Relaxed structures: Pnnm NiSb2(110) on Cmc21 BaMgF4(010)

3 cells of NiSb2(110) on 4 of BaMgF4(010), with [1-10] along [100]; the film is strained by +0.9% and −0.1% in the plane and −0.1% along its normal. The learned potential PET-MAD placed the film on the substrate, for up to three pairs of terminations. DFT then relaxed up to 6 Å on each side of the interface, with the rest of the substrate held and the rest of the film rigid, and the same atoms of each slab alone.

The interface (24 Ba, 96 F, 24 Mg, 18 Ni and 36 Sb atoms), relaxed in r2SCAN+rVV10:
198
Lattice="8.217 0 0 0 11.5293 0 0 0 46.08" pbc="T T F"
F 2.054 4.315 6.538
F 6.163 4.315 6.538
F 2.054 10.079 6.538
F 6.163 10.079 6.538
F 2.054 1.431 6.914
F 6.163 1.431 6.914
F 2.054 7.196 6.914
F 6.163 7.196 6.914
Ba 4.106 2.891 7.402
Ba 8.214 2.891 7.402
Ba 4.106 8.656 7.402
Ba 8.214 8.656 7.402
Mg 2.055 5.606 7.979
Mg 6.163 5.606 7.979
Mg 2.055 11.371 7.979
Mg 6.163 11.371 7.979
F 0 5.572 8.15
F 4.108 5.572 8.15
F 0 11.337 8.15
F 4.108 11.337 8.15
F 2.054 3.886 9.06
F 6.162 3.886 9.06
F 2.054 9.651 9.06
F 6.162 9.651 9.06
F 2.054 0.961 9.612
F 6.163 0.961 9.612
F 2.054 6.726 9.612
F 6.163 6.726 9.612
F 0.001 2.664 10.44
F 4.109 2.664 10.44
F 0.001 8.429 10.44
F 4.109 8.429 10.44
Mg 2.055 2.69 10.583
Mg 6.164 2.69 10.583
Mg 2.055 8.455 10.583
Mg 6.164 8.455 10.583
Ba 0 5.752 11.411
Ba 4.109 5.752 11.411
Ba 0 11.516 11.411
Ba 4.109 11.516 11.411
F 2.054 4.199 11.77
F 6.163 4.199 11.77
F 2.054 9.963 11.77
F 6.163 9.963 11.77
F 2.054 1.515 12.138
F 6.163 1.515 12.138
F 2.054 7.279 12.138
F 6.163 7.279 12.138
F 0 4.397 13.66
F 4.109 4.397 13.66
F 0 10.162 13.66
F 4.109 10.162 13.66
F 0 1.317 14.028
F 4.109 1.317 14.028
F 0 7.081 14.028
F 4.109 7.081 14.028
Ba 2.054 2.869 14.386
Ba 6.163 2.869 14.386
Ba 2.054 8.634 14.386
Ba 6.163 8.634 14.386
Mg 0 5.569 15.213
Mg 4.109 5.569 15.213
Mg 0 11.334 15.213
Mg 4.109 11.334 15.213
F 2.054 5.54 15.337
F 6.163 5.54 15.337
F 2.054 11.304 15.337
F 6.163 11.304 15.337
F 0 3.819 16.142
F 4.109 3.819 16.142
F 0 9.584 16.142
F 4.109 9.584 16.142
F 0 0.937 16.777
F 4.109 0.937 16.777
F 0 6.702 16.777
F 4.109 6.702 16.777
F 2.054 2.657 17.583
F 6.163 2.657 17.583
F 2.054 8.422 17.583
F 6.163 8.422 17.583
Mg 0 2.687 17.707
Mg 4.109 2.687 17.707
Mg 0 8.452 17.707
Mg 4.109 8.452 17.707
Ba 2.054 5.752 18.533
Ba 6.163 5.752 18.533
Ba 2.054 11.516 18.533
Ba 6.163 11.516 18.533
F 0 4.199 18.892
F 4.109 4.199 18.892
F 0 9.963 18.892
F 4.109 9.963 18.892
F 0 1.515 19.26
F 4.109 1.515 19.26
F 0 7.279 19.26
F 4.109 7.279 19.26
F 2.054 4.397 20.782
F 6.163 4.397 20.782
F 2.054 10.162 20.782
F 6.163 10.162 20.782
F 2.054 1.317 21.15
F 6.163 1.317 21.15
F 2.054 7.081 21.15
F 6.163 7.081 21.15
Ba 0 2.862 21.532
Ba 4.11 2.863 21.529
Ba 0.001 8.63 21.525
Ba 4.108 8.621 21.538
Mg 2.061 5.577 22.337
Mg 6.158 5.572 22.335
Mg 2.069 11.333 22.332
Mg 6.15 11.337 22.331
F 0.002 5.55 22.49
F 4.109 5.552 22.477
F 0 11.321 22.486
F 4.109 11.285 22.457
F 2.067 3.835 23.28
F 6.161 3.842 23.303
F 2.032 9.612 23.328
F 6.18 9.609 23.309
F 2.093 0.995 23.853
F 6.133 1 23.853
F 2.058 6.772 23.872
F 6.159 6.775 23.857
F 0.01 2.667 24.698
F 4.118 2.699 24.774
F 4.105 8.448 24.765
F 8.214 8.462 24.799
Mg 2.058 2.713 24.891
Mg 6.178 2.712 24.932
Mg 6.143 8.478 24.924
Mg 2.066 8.482 24.965
Ba -0.001 11.491 25.442
Ba -0.001 5.771 25.492
Ba 4.125 0.037 25.617
Ba 4.111 5.742 25.575
F 2.045 4.295 25.955
F 6.186 4.302 25.99
F 6.154 10.049 26.015
F 2.068 10.066 26.048
F 2.047 1.459 26.35
F 6.215 1.424 26.37
F 2.06 7.189 26.414
F 6.137 7.198 26.379
Sb 7.433 8.546 28.703
Sb 0.608 1.253 28.895
Sb 0.603 4.214 28.863
Sb 3.481 4.607 29.425
Sb 3.483 0.891 29.451
Sb 2.27 8.524 29.802
Sb 6.16 2.752 30.547
Sb 6.205 6.652 30.489
Sb 6.198 10.397 30.523
Ni 7.769 4.671 31.146
Ni 3.643 6.585 31.139
Ni 7.765 0.841 31.175
Ni 3.687 2.757 31.229
Ni 7.99 8.522 31.244
Ni 3.646 10.449 31.16
Sb 1.174 2.756 31.657
Sb 1.202 6.459 31.731
Sb 1.204 10.582 31.738
Sb 3.937 0.827 32.844
Sb 3.941 4.687 32.838
Sb 3.961 8.513 32.818
Sb 6.733 4.672 33.438
Sb 6.762 8.524 33.414
Sb 6.728 0.846 33.451
Sb 1.271 2.749 34.587
Sb 1.271 6.592 34.587
Sb 1.271 10.435 34.587
Ni 6.986 2.762 35.131
Ni 6.986 6.605 35.131
Ni 6.986 10.448 35.131
Ni 2.897 0.829 35.156
Ni 2.897 4.672 35.156
Ni 2.897 8.515 35.156
Sb 4.505 2.752 35.844
Sb 4.505 6.596 35.844
Sb 4.505 10.439 35.844
Sb 7.261 0.839 36.794
Sb 7.261 4.682 36.794
Sb 7.261 8.525 36.794
Sb 1.826 0.832 37.446
Sb 1.826 4.675 37.446
Sb 1.826 8.518 37.446
Sb 4.514 2.752 38.747
Sb 4.514 6.595 38.747
Sb 4.514 10.438 38.747
Ni 1.971 2.754 38.928
Ni 1.971 6.597 38.928
Ni 1.971 10.44 38.928
Ni 6.195 0.829 39.009
Ni 6.195 4.672 39.009
Ni 6.195 8.515 39.009
Sb 7.763 2.752 39.577
Sb 7.763 6.596 39.577
Sb 7.763 10.438 39.577

The strained slab of Pnnm NiSb2(110) alone (18 Ni and 36 Sb atoms), relaxed in r2SCAN+rVV10:
54
Lattice="8.217 0 0 0 11.5293 0 0 0 24" pbc="T T F"
Sb 7.24 8.521 6.539
Sb 0.654 1.267 6.716
Sb 0.655 4.245 6.715
Sb 3.541 0.878 7.361
Sb 3.541 4.632 7.362
Sb 2.381 8.521 7.714
Sb 6.178 2.755 8.351
Sb 6.176 6.637 8.361
Sb 6.175 10.404 8.362
Ni 7.788 0.829 8.994
Ni 7.788 4.682 8.994
Ni 7.991 8.52 9.046
Ni 3.718 2.755 9.121
Ni 3.671 6.602 9.06
Ni 3.67 10.437 9.06
Sb 1.193 2.755 9.46
Sb 1.219 6.478 9.596
Sb 1.218 10.562 9.597
Sb 3.987 0.825 10.72
Sb 3.988 4.684 10.72
Sb 4.018 8.519 10.709
Sb 6.781 0.852 11.3
Sb 6.782 4.667 11.3
Sb 6.822 8.524 11.264
Sb 1.325 2.749 12.449
Sb 1.325 6.592 12.449
Sb 1.325 10.435 12.449
Ni 2.951 0.829 13.018
Ni 7.04 2.762 12.994
Ni 2.951 4.672 13.018
Ni 7.04 6.605 12.994
Ni 2.951 8.515 13.018
Ni 7.04 10.448 12.994
Sb 4.559 2.753 13.707
Sb 4.559 6.596 13.707
Sb 4.559 10.439 13.707
Sb 7.315 0.839 14.657
Sb 7.315 4.682 14.657
Sb 7.315 8.525 14.657
Sb 1.88 0.832 15.308
Sb 1.88 4.675 15.308
Sb 1.88 8.518 15.308
Sb 4.568 2.752 16.609
Sb 4.568 6.596 16.609
Sb 4.568 10.438 16.609
Ni 2.025 2.754 16.79
Ni 2.025 6.597 16.79
Ni 2.025 10.44 16.79
Ni 6.25 0.829 16.871
Ni 6.25 4.673 16.871
Ni 6.25 8.516 16.871
Sb 7.817 2.753 17.439
Sb 7.817 6.596 17.439
Sb 7.817 10.439 17.439

The interface (24 Ba, 96 F, 24 Mg, 18 Ni and 36 Sb atoms), relaxed in r2SCAN+rVV10:
198
Lattice="8.217 0 0 0 11.5293 0 0 0 48" pbc="T T F"
F 2.054 4.315 7.414
F 6.163 4.315 7.414
F 2.054 10.079 7.414
F 6.163 10.079 7.414
F 2.054 1.431 7.789
F 6.163 1.431 7.789
F 2.054 7.196 7.789
F 6.163 7.196 7.789
Ba 4.106 2.891 8.278
Ba 8.214 2.891 8.278
Ba 4.106 8.656 8.278
Ba 8.214 8.656 8.278
Mg 2.055 5.606 8.855
Mg 6.163 5.606 8.855
Mg 2.055 11.371 8.855
Mg 6.163 11.371 8.855
F 0 5.572 9.026
F 4.108 5.572 9.026
F 0 11.337 9.026
F 4.108 11.337 9.026
F 2.054 3.886 9.936
F 6.162 3.886 9.936
F 2.054 9.651 9.936
F 6.162 9.651 9.936
F 2.054 0.961 10.487
F 6.163 0.961 10.487
F 2.054 6.726 10.487
F 6.163 6.726 10.487
F 0.001 2.664 11.316
F 4.109 2.664 11.316
F 0.001 8.429 11.316
F 4.109 8.429 11.316
Mg 2.055 2.69 11.459
Mg 6.164 2.69 11.459
Mg 2.055 8.455 11.459
Mg 6.164 8.455 11.459
Ba 0 5.752 12.287
Ba 4.109 5.752 12.287
Ba 0 11.516 12.287
Ba 4.109 11.516 12.287
F 2.054 4.199 12.645
F 6.163 4.199 12.645
F 2.054 9.963 12.645
F 6.163 9.963 12.645
F 2.054 1.515 13.013
F 6.163 1.515 13.013
F 2.054 7.279 13.013
F 6.163 7.279 13.013
F 0 4.397 14.535
F 4.109 4.397 14.535
F 0 10.162 14.535
F 4.109 10.162 14.535
F 0 1.317 14.903
F 4.109 1.317 14.903
F 0 7.081 14.903
F 4.109 7.081 14.903
Ba 2.054 2.869 15.262
Ba 6.163 2.869 15.262
Ba 2.054 8.634 15.262
Ba 6.163 8.634 15.262
Mg 0 5.569 16.088
Mg 4.109 5.569 16.088
Mg 0 11.334 16.088
Mg 4.109 11.334 16.088
F 2.054 5.54 16.212
F 6.163 5.54 16.212
F 2.054 11.304 16.212
F 6.163 11.304 16.212
F 0 3.819 17.018
F 4.109 3.819 17.018
F 0 9.584 17.018
F 4.109 9.584 17.018
F 0 0.937 17.653
F 4.109 0.937 17.653
F 0 6.702 17.653
F 4.109 6.702 17.653
F 2.054 2.657 18.459
F 6.163 2.657 18.459
F 2.054 8.422 18.459
F 6.163 8.422 18.459
Mg 0 2.687 18.583
Mg 4.109 2.687 18.583
Mg 0 8.452 18.583
Mg 4.109 8.452 18.583
Ba 2.054 5.752 19.409
Ba 6.163 5.752 19.409
Ba 2.054 11.516 19.409
Ba 6.163 11.516 19.409
F 0 4.199 19.768
F 4.109 4.199 19.768
F 0 9.963 19.768
F 4.109 9.963 19.768
F 0 1.515 20.136
F 4.109 1.515 20.136
F 0 7.279 20.136
F 4.109 7.279 20.136
F 2.054 4.397 21.658
F 6.163 4.397 21.658
F 2.054 10.162 21.658
F 6.163 10.162 21.658
F 2.054 1.317 22.026
F 6.163 1.317 22.026
F 2.054 7.081 22.026
F 6.163 7.081 22.026
Ba -0.001 2.857 22.418
Ba 4.108 2.86 22.393
Ba 4.11 8.615 22.417
Ba 8.214 8.645 22.393
Mg 2.074 5.574 23.212
Mg 6.137 5.571 23.205
Mg 2.101 11.339 23.208
F 4.104 11.259 23.247
Mg 6.108 11.339 23.206
F 4.105 5.561 23.321
F 8.216 5.527 23.39
F 8.213 11.37 23.364
F 2.111 3.85 24.201
F 6.099 3.834 24.177
F 2.005 9.614 24.189
F 6.196 9.615 24.188
F 2.174 0.993 24.749
F 6.031 0.998 24.74
F 6.142 6.783 24.717
F 2.069 6.767 24.751
F 8.215 2.659 25.463
F 4.093 8.421 25.627
F 8.215 8.463 25.646
Mg 2.035 2.705 25.815
F 4.096 2.703 25.816
Mg 6.167 2.706 25.807
Mg 2.073 8.495 25.817
Mg 6.122 8.486 25.821
Ba 8.201 11.448 26.147
Ba 8.192 5.773 26.28
Ba 4.107 5.739 26.47
Ba 4.117 0.108 26.747
F 6.194 4.309 26.844
F 1.992 4.29 26.908
F 2.058 10.076 26.899
F 6.135 10.074 26.88
F 6.148 7.177 27.239
F 1.88 1.439 27.271
F 6.318 1.445 27.256
F 2.034 7.222 27.297
Sb 0.317 3.752 29.581
Sb 0.419 7.666 29.573
Sb 0.147 11.474 29.702
Sb 3.58 1.859 30.292
Sb 3.583 5.712 30.267
Sb 3.594 9.543 30.264
Ni 5.183 11.472 30.941
Ni 5.118 3.791 30.967
Ni 1.132 5.704 31.041
Ni 5.122 7.626 30.966
Ni 1.129 1.875 31.081
Ni 1.15 9.549 31.076
Sb 6.784 1.911 31.422
Sb 6.794 5.713 31.363
Sb 6.796 9.5 31.41
Sb 1.395 3.8 32.693
Sb 1.389 7.614 32.691
Sb 1.426 11.477 32.7
Sb 4.176 7.628 33.248
Sb 4.214 11.476 33.237
Sb 4.183 3.788 33.252
Sb 6.889 5.708 34.327
Sb 6.889 1.864 34.367
Sb 6.891 9.555 34.354
Ni 4.389 1.866 34.936
Ni 0.28 3.787 34.933
Ni 4.389 5.709 34.936
Ni 0.28 7.63 34.933
Ni 4.389 9.553 34.936
Ni 0.28 11.473 34.933
Sb 1.891 1.865 35.587
Sb 1.891 5.708 35.587
Sb 1.891 9.551 35.587
Sb 4.627 3.787 36.602
Sb 4.627 7.63 36.602
Sb 4.627 11.473 36.602
Sb 7.408 3.788 37.216
Sb 7.408 7.631 37.216
Sb 7.408 11.474 37.216
Sb 1.884 1.863 38.505
Sb 1.884 5.707 38.505
Sb 1.884 9.55 38.505
Ni 7.589 1.867 38.82
Ni 3.519 3.783 38.786
Ni 7.589 5.711 38.82
Ni 3.519 7.626 38.786
Ni 7.589 9.554 38.82
Ni 3.519 11.469 38.786
Sb 5.105 1.861 39.633
Sb 5.105 5.705 39.633
Sb 5.105 9.548 39.633
Sb 7.361 3.791 40.489
Sb 7.361 7.634 40.489
Sb 7.361 11.477 40.489

The strained slab of Pnnm NiSb2(110) alone (18 Ni and 36 Sb atoms), relaxed in r2SCAN+rVV10:
54
Lattice="8.217 0 0 0 11.5293 0 0 0 25.6" pbc="T T F"
Sb 0.919 3.84 7.263
Sb 0.921 7.69 7.263
Sb 7.687 0 7.557
Sb 3.164 5.765 8.021
Sb 3.221 1.926 8.225
Sb 3.221 9.604 8.225
Ni 4.994 0 8.856
Ni 0.709 1.916 8.936
Ni 4.739 3.874 8.931
Ni 0.697 5.765 8.931
Ni 4.739 7.655 8.931
Ni 0.709 9.613 8.936
Sb 6.422 5.765 9.23
Sb 6.441 2.09 9.323
Sb 6.441 9.439 9.323
Sb 0.982 0 10.543
Sb 0.866 3.844 10.548
Sb 0.866 7.686 10.548
Sb 3.79 0.002 11.094
Sb 3.664 3.843 11.128
Sb 3.664 7.69 11.129
Sb 6.411 1.923 12.235
Sb 6.413 5.766 12.179
Sb 6.411 9.609 12.234
Ni 8.014 0.001 12.809
Ni 3.906 1.923 12.812
Ni 8.014 3.844 12.809
Ni 3.906 5.766 12.812
Ni 8.014 7.687 12.809
Ni 3.906 9.61 12.812
Sb 1.408 1.922 13.463
Sb 1.408 5.765 13.463
Sb 1.408 9.608 13.463
Sb 4.144 0.001 14.478
Sb 4.144 3.844 14.478
Sb 4.144 7.687 14.478
Sb 6.925 0.002 15.092
Sb 6.925 3.845 15.092
Sb 6.925 7.688 15.092
Sb 1.401 1.921 16.381
Sb 1.401 5.764 16.381
Sb 1.401 9.607 16.381
Ni 7.106 1.925 16.696
Ni 3.036 3.84 16.662
Ni 7.106 5.768 16.696
Ni 3.036 7.683 16.662
Ni 7.106 9.611 16.696
Ni 3.036 11.526 16.662
Sb 4.622 1.918 17.509
Sb 4.622 5.762 17.509
Sb 4.622 9.605 17.509
Sb 6.878 0.005 18.364
Sb 6.878 3.848 18.364
Sb 6.878 7.691 18.364

The interface (24 Ba, 96 F, 24 Mg, 18 Ni and 36 Sb atoms), relaxed in r2SCAN+rVV10:
198
Lattice="8.217 0 0 0 11.5293 0 0 0 46.08" pbc="T T F"
F 2.054 4.315 6.781
F 6.163 4.315 6.781
F 2.054 10.079 6.781
F 6.163 10.079 6.781
F 2.054 1.431 7.157
F 6.163 1.431 7.157
F 2.054 7.196 7.157
F 6.163 7.196 7.157
Ba 4.106 2.891 7.645
Ba 8.214 2.891 7.645
Ba 4.106 8.656 7.645
Ba 8.214 8.656 7.645
Mg 2.055 5.606 8.222
Mg 6.163 5.606 8.222
Mg 2.055 11.371 8.222
Mg 6.163 11.371 8.222
F 0 5.572 8.393
F 4.108 5.572 8.393
F 0 11.337 8.393
F 4.108 11.337 8.393
F 2.054 3.886 9.303
F 6.162 3.886 9.303
F 2.054 9.651 9.303
F 6.162 9.651 9.303
F 2.054 0.961 9.855
F 6.163 0.961 9.855
F 2.054 6.726 9.855
F 6.163 6.726 9.855
F 0.001 2.664 10.684
F 4.109 2.664 10.684
F 0.001 8.429 10.684
F 4.109 8.429 10.684
Mg 2.055 2.69 10.826
Mg 6.164 2.69 10.826
Mg 2.055 8.455 10.826
Mg 6.164 8.455 10.826
Ba 0 5.752 11.654
Ba 4.109 5.752 11.654
Ba 0 11.516 11.654
Ba 4.109 11.516 11.654
F 2.054 4.199 12.013
F 6.163 4.199 12.013
F 2.054 9.963 12.013
F 6.163 9.963 12.013
F 2.054 1.515 12.381
F 6.163 1.515 12.381
F 2.054 7.279 12.381
F 6.163 7.279 12.381
F 0 4.397 13.903
F 4.109 4.397 13.903
F 0 10.162 13.903
F 4.109 10.162 13.903
F 0 1.317 14.271
F 4.109 1.317 14.271
F 0 7.081 14.271
F 4.109 7.081 14.271
Ba 2.054 2.869 14.63
Ba 6.163 2.869 14.63
Ba 2.054 8.634 14.63
Ba 6.163 8.634 14.63
Mg 0 5.569 15.456
Mg 4.109 5.569 15.456
Mg 0 11.334 15.456
Mg 4.109 11.334 15.456
F 2.054 5.54 15.58
F 6.163 5.54 15.58
F 2.054 11.304 15.58
F 6.163 11.304 15.58
F 0 3.819 16.386
F 4.109 3.819 16.386
F 0 9.584 16.386
F 4.109 9.584 16.386
F 0 0.937 17.021
F 4.109 0.937 17.021
F 0 6.702 17.021
F 4.109 6.702 17.021
F 2.054 2.657 17.826
F 6.163 2.657 17.826
F 2.054 8.422 17.826
F 6.163 8.422 17.826
Mg 0 2.687 17.95
Mg 4.109 2.687 17.95
Mg 0 8.452 17.95
Mg 4.109 8.452 17.95
Ba 2.054 5.752 18.776
Ba 6.163 5.752 18.776
Ba 2.054 11.516 18.776
Ba 6.163 11.516 18.776
F 0 4.199 19.135
F 4.109 4.199 19.135
F 0 9.963 19.135
F 4.109 9.963 19.135
F 0 1.515 19.503
F 4.109 1.515 19.503
F 0 7.279 19.503
F 4.109 7.279 19.503
F 2.054 4.397 21.025
F 6.163 4.397 21.025
F 2.054 10.162 21.025
F 6.163 10.162 21.025
F 2.054 1.317 21.393
F 6.163 1.317 21.393
F 2.054 7.081 21.393
F 6.163 7.081 21.393
Ba 4.112 2.857 21.78
Ba 8.216 2.872 21.764
Ba 0.002 8.623 21.772
Ba 4.107 8.62 21.771
Mg 2.08 5.568 22.574
Mg 6.146 5.579 22.591
Mg 2.074 11.334 22.566
Mg 6.147 11.335 22.573
F 4.118 5.528 22.682
F 8.215 5.576 22.739
F 0.001 11.312 22.723
F 4.111 11.296 22.696
F 2.04 3.812 23.505
F 2.056 9.583 23.51
F 6.195 3.864 23.578
F 6.167 9.618 23.583
F 2.083 0.995 24.091
F 6.142 1.019 24.089
F 2.105 6.763 24.088
F 6.121 6.746 24.174
F 0.009 2.696 24.986
F 4.126 2.679 24.989
F 8.208 8.415 24.963
Mg 2.088 2.701 25.134
Mg 2.06 8.477 25.129
F 4.127 8.453 25.063
Mg 6.157 2.715 25.191
Mg 6.171 8.476 25.221
Ba 8.204 11.521 25.616
Ba 0 5.692 25.679
Ba 4.132 11.521 25.867
Ba 4.124 5.791 25.973
F 2.09 4.312 26.148
F 2.044 10.078 26.162
F 6.157 4.281 26.305
F 6.195 10.057 26.29
F 6.192 1.428 26.633
F 2.085 1.454 26.61
F 2.022 7.207 26.571
F 6.195 7.24 26.773
Sb 0.519 3.524 28.87
Sb 0.578 7.383 28.946
Sb 0.499 11.155 29.046
Ni 6.267 7.35 29.215
Ni 6.278 3.525 29.349
Ni 2.088 1.584 29.365
Ni 2.1 5.418 29.434
Ni 6.266 11.183 29.431
Ni 2.116 9.289 29.489
Sb 3.747 3.5 29.567
Sb 3.736 7.354 29.601
Sb 3.759 11.203 29.659
Sb 6.369 5.47 30.816
Sb 6.363 9.201 30.843
Sb 6.386 1.62 30.871
Sb 0.984 1.584 31.578
Sb 0.946 5.429 31.598
Sb 0.937 9.267 31.639
Sb 3.709 3.51 32.517
Sb 3.703 7.342 32.543
Sb 3.711 11.199 32.571
Ni 5.327 1.593 33.185
Ni 1.223 3.504 33.228
Ni 5.326 5.43 33.164
Ni 5.322 9.261 33.175
Ni 1.218 11.202 33.24
Ni 1.221 7.341 33.25
Sb 6.944 3.507 33.766
Sb 6.944 7.35 33.766
Sb 6.944 11.193 33.766
Sb 1.454 1.585 34.895
Sb 1.454 5.428 34.895
Sb 1.454 9.271 34.895
Sb 4.237 1.584 35.52
Sb 4.237 5.428 35.52
Sb 4.237 9.271 35.52
Sb 7.009 3.505 36.748
Sb 7.009 7.348 36.748
Sb 7.009 11.191 36.748
Ni 0.416 1.582 37.141
Ni 4.494 3.506 37.109
Ni 0.416 5.426 37.141
Ni 4.494 7.349 37.109
Ni 0.416 9.268 37.141
Ni 4.494 11.192 37.109
Sb 1.989 3.502 37.899
Sb 1.989 7.345 37.899
Sb 1.989 11.188 37.899
Sb 4.664 1.585 38.811
Sb 4.664 5.428 38.811
Sb 4.664 9.271 38.811
Sb 7.566 1.573 39.404
Sb 7.566 5.416 39.404
Sb 7.566 9.259 39.404

The strained slab of Pnnm NiSb2(110) alone (18 Ni and 36 Sb atoms), relaxed in r2SCAN+rVV10:
54
Lattice="8.217 0 0 0 11.5293 0 0 0 24" pbc="T T F"
Sb 0.589 3.498 6.694
Sb 0.59 7.342 6.694
Sb 0.589 11.185 6.694
Ni 2.151 1.577 7.284
Ni 6.366 3.499 7.321
Ni 2.151 5.42 7.284
Ni 6.366 7.342 7.322
Ni 2.151 9.263 7.284
Ni 6.365 11.185 7.322
Sb 3.83 3.498 7.509
Sb 3.83 7.342 7.509
Sb 3.83 11.185 7.509
Sb 6.462 1.578 8.806
Sb 6.462 5.42 8.806
Sb 6.462 9.264 8.806
Sb 1.046 1.579 9.472
Sb 1.046 5.422 9.472
Sb 1.046 9.265 9.472
Sb 3.772 3.501 10.436
Sb 3.772 7.344 10.435
Sb 3.772 11.187 10.436
Ni 5.387 1.579 11.106
Ni 1.282 3.501 11.128
Ni 5.387 5.422 11.106
Ni 1.282 7.344 11.128
Ni 5.387 9.265 11.106
Ni 1.282 11.187 11.128
Sb 7.007 3.501 11.671
Sb 7.007 7.344 11.671
Sb 7.007 11.187 11.671
Sb 1.517 1.579 12.8
Sb 1.517 5.422 12.8
Sb 1.517 9.265 12.8
Sb 4.299 1.579 13.425
Sb 4.299 5.422 13.425
Sb 4.299 9.265 13.425
Sb 7.071 3.499 14.653
Sb 7.071 7.342 14.653
Sb 7.071 11.185 14.653
Ni 0.478 1.577 15.046
Ni 4.556 3.501 15.014
Ni 0.478 5.42 15.046
Ni 4.556 7.344 15.014
Ni 0.478 9.263 15.046
Ni 4.556 11.187 15.014
Sb 2.052 3.497 15.804
Sb 2.052 7.34 15.804
Sb 2.052 11.183 15.804
Sb 4.726 1.58 16.717
Sb 4.726 5.423 16.717
Sb 4.726 9.266 16.717
Sb 7.629 1.567 17.309
Sb 7.629 5.41 17.309
Sb 7.629 9.253 17.309
